Relaxed structures: Fm-3m Al(111) on R-3m As(0001)

16 cells of Al(111) on 9 of As(0001), with [01-1] along [1-210]; the film is strained by +0.4% and +0.4% in the plane and −0.2% along its normal. The learned potential PET-MAD placed the film on the substrate, for up to three pairs of terminations. DFT then relaxed up to 6 Å on each side of the interface, with the rest of the substrate held and the rest of the film rigid, and the same atoms of each slab alone.

The strained slab of Fm-3m Al(111) alone (Al96), relaxed in r2SCAN+rVV10:
96
Lattice="11.296 0 0 -5.648 9.7827 0 0 0 25.6" pbc="T T F"
Al 0.504 1.913 7.052
Al 3.328 1.913 7.052
Al 6.152 1.913 7.052
Al 8.976 1.913 7.052
Al -0.908 4.359 7.052
Al 1.916 4.359 7.052
Al 4.74 4.359 7.052
Al 7.564 4.359 7.052
Al -2.32 6.805 7.052
Al 0.504 6.805 7.052
Al 3.328 6.805 7.052
Al 6.152 6.805 7.052
Al -3.732 9.251 7.052
Al -0.908 9.251 7.052
Al 1.916 9.251 7.052
Al 4.74 9.251 7.052
Al 0.507 0.289 9.365
Al 3.331 0.289 9.365
Al 6.155 0.289 9.365
Al 8.979 0.289 9.365
Al -0.905 2.734 9.365
Al 1.919 2.734 9.365
Al 4.743 2.734 9.365
Al 7.567 2.734 9.365
Al -2.317 5.18 9.365
Al 0.507 5.18 9.365
Al 3.331 5.18 9.365
Al 6.155 5.18 9.365
Al -3.729 7.626 9.365
Al -0.905 7.626 9.365
Al 1.919 7.626 9.365
Al 4.743 7.626 9.365
Al 1.918 1.107 11.653
Al 4.742 1.107 11.653
Al 7.566 1.107 11.653
Al 10.39 1.107 11.653
Al 0.506 3.553 11.653
Al 3.33 3.553 11.653
Al 6.154 3.553 11.653
Al 8.978 3.553 11.653
Al -0.906 5.999 11.653
Al 1.918 5.999 11.653
Al 4.742 5.999 11.653
Al 7.566 5.999 11.653
Al -2.318 8.444 11.653
Al 0.506 8.444 11.653
Al 3.33 8.444 11.653
Al 6.154 8.444 11.653
Al 0.506 1.923 13.946
Al 3.33 1.923 13.946
Al 6.154 1.923 13.946
Al 8.978 1.923 13.946
Al -0.906 4.368 13.946
Al 1.918 4.368 13.946
Al 4.742 4.368 13.946
Al 7.566 4.368 13.946
Al -2.318 6.814 13.946
Al 0.506 6.814 13.946
Al 3.33 6.814 13.946
Al 6.154 6.814 13.946
Al -3.73 9.259 13.946
Al -0.906 9.259 13.946
Al 1.918 9.259 13.946
Al 4.742 9.259 13.946
Al 0.51 0.291 16.235
Al 3.334 0.291 16.235
Al 6.158 0.291 16.235
Al 8.982 0.291 16.235
Al -0.902 2.737 16.235
Al 1.922 2.737 16.235
Al 4.746 2.737 16.235
Al 7.57 2.737 16.235
Al -2.314 5.183 16.235
Al 0.51 5.183 16.235
Al 3.334 5.183 16.235
Al 6.158 5.183 16.235
Al -3.726 7.628 16.235
Al -0.902 7.628 16.235
Al 1.922 7.628 16.235
Al 4.746 7.628 16.235
Al 1.925 1.101 18.548
Al 4.749 1.101 18.548
Al 7.573 1.101 18.548
Al 10.397 1.101 18.548
Al 0.513 3.547 18.548
Al 3.337 3.547 18.548
Al 6.161 3.547 18.548
Al 8.985 3.547 18.548
Al -0.899 5.993 18.548
Al 1.925 5.993 18.548
Al 4.749 5.993 18.548
Al 7.573 5.993 18.548
Al -2.311 8.438 18.548
Al 0.513 8.438 18.548
Al 3.337 8.438 18.548
Al 6.161 8.438 18.548
